Relaxed structures: GaAs0.0625Sb0.9375/In0.125Al0.875As0.5Sb0.5 on InP(001)

Each layer is strained to the substrate's lattice, and an alloy is one quasirandom cell.

A superlattice of the two layers (Al21As16Ga24In3Sb32), relaxed in r2SCAN:
96
Lattice="8.3226 0 0 0 8.3226 0 0 0 36.8614" pbc="T T T"
Ga 4.158 4.165 0.691
Ga 8.322 4.255 0.7
Ga 0.059 8.238 0.82
Ga 4.104 8.302 0.776
Sb 2.081 4.174 2.273
Sb 6.238 4.179 2.282
As 2.091 8.296 2.257
Sb 6.232 8.295 2.326
Ga 2.076 1.975 3.741
Ga 2.098 6.334 3.779
Ga 6.246 2.086 3.851
Ga 6.222 6.227 3.898
Sb 0.025 2.062 5.396
Sb 4.136 2.064 5.391
Sb 0.026 6.255 5.405
Sb 4.132 6.253 5.441
Ga 0 0 7.002
Ga 4.16 0.01 7.014
Ga 4.14 4.146 6.994
Ga 0.018 4.157 6.98
Sb 2.075 0.003 8.587
Sb 6.247 0.003 8.586
Sb 2.075 4.156 8.59
Sb 6.244 4.157 8.586
Ga 2.076 2.08 10.169
Ga 6.246 2.064 10.191
Ga 2.076 6.241 10.163
Ga 6.245 6.258 10.188
Sb 0.019 2.063 11.772
Sb 4.143 2.056 11.76
Sb 0.019 6.261 11.775
Sb 4.142 6.269 11.759
Ga 4.164 4.163 13.292
Ga 8.321 4.158 13.326
Ga 0.105 0.005 13.408
Ga 4.058 0.002 13.405
As 2.082 0.008 14.919
Sb 6.242 0.008 14.877
Sb 2.099 4.16 14.88
Sb 6.224 4.158 14.891
Ga 2.106 2.008 16.409
Ga 2.093 6.322 16.387
Ga 6.235 6.259 16.445
Ga 6.216 2.068 16.468
Sb 0.005 2.136 17.983
Sb 0.007 6.199 17.978
Sb 4.159 6.287 18.019
Sb 4.155 2.043 18.077
Al 4.238 4.194 19.606
Al 8.231 4.17 19.643
In 8.322 0.005 19.738
Al 4.172 8.294 19.73
Sb 2.09 4.189 21.148
As 6.218 4.189 21.107
As 2.194 8.292 21.207
As 6.138 8.311 21.216
Al 6.147 2.102 22.512
Al 2.2 1.977 22.598
Al 6.219 6.241 22.587
Al 2.1 6.343 22.702
As 4.192 2.063 24.026
Sb 8.317 2.062 24.044
As 4.195 6.27 24.046
As 8.288 6.295 24.021
Al 4.153 4.161 25.361
Al 4.246 0.011 25.468
Al 0.027 4.297 25.473
Al 8.227 8.224 25.582
As 6.199 0.037 26.964
Sb 6.208 4.11 26.972
Sb 2.138 4.216 27.06
Sb 2.114 8.283 27.081
Al 6.21 1.956 28.488
Al 2.096 2.098 28.629
In 6.129 6.331 28.626
Al 2.232 6.238 28.764
Sb 8.261 2.129 30.131
Sb 4.204 2.042 30.217
Sb 0.051 6.187 30.233
As 4.127 6.279 30.324
Al 4.269 4.252 31.712
Al 8.17 4.134 31.835
Al 4.155 8.231 31.829
In 0.011 0.026 31.934
Sb 2.101 4.162 33.233
As 6.177 4.191 33.307
As 6.105 8.29 33.346
As 2.221 8.289 33.364
Al 2.23 1.994 34.731
Al 6.095 2.066 34.666
Al 2.097 6.299 34.809
Al 6.21 6.257 34.768
Sb 8.316 2.047 36.129
As 8.317 6.283 36.148
As 4.171 2.059 36.216
As 4.156 6.25 36.192
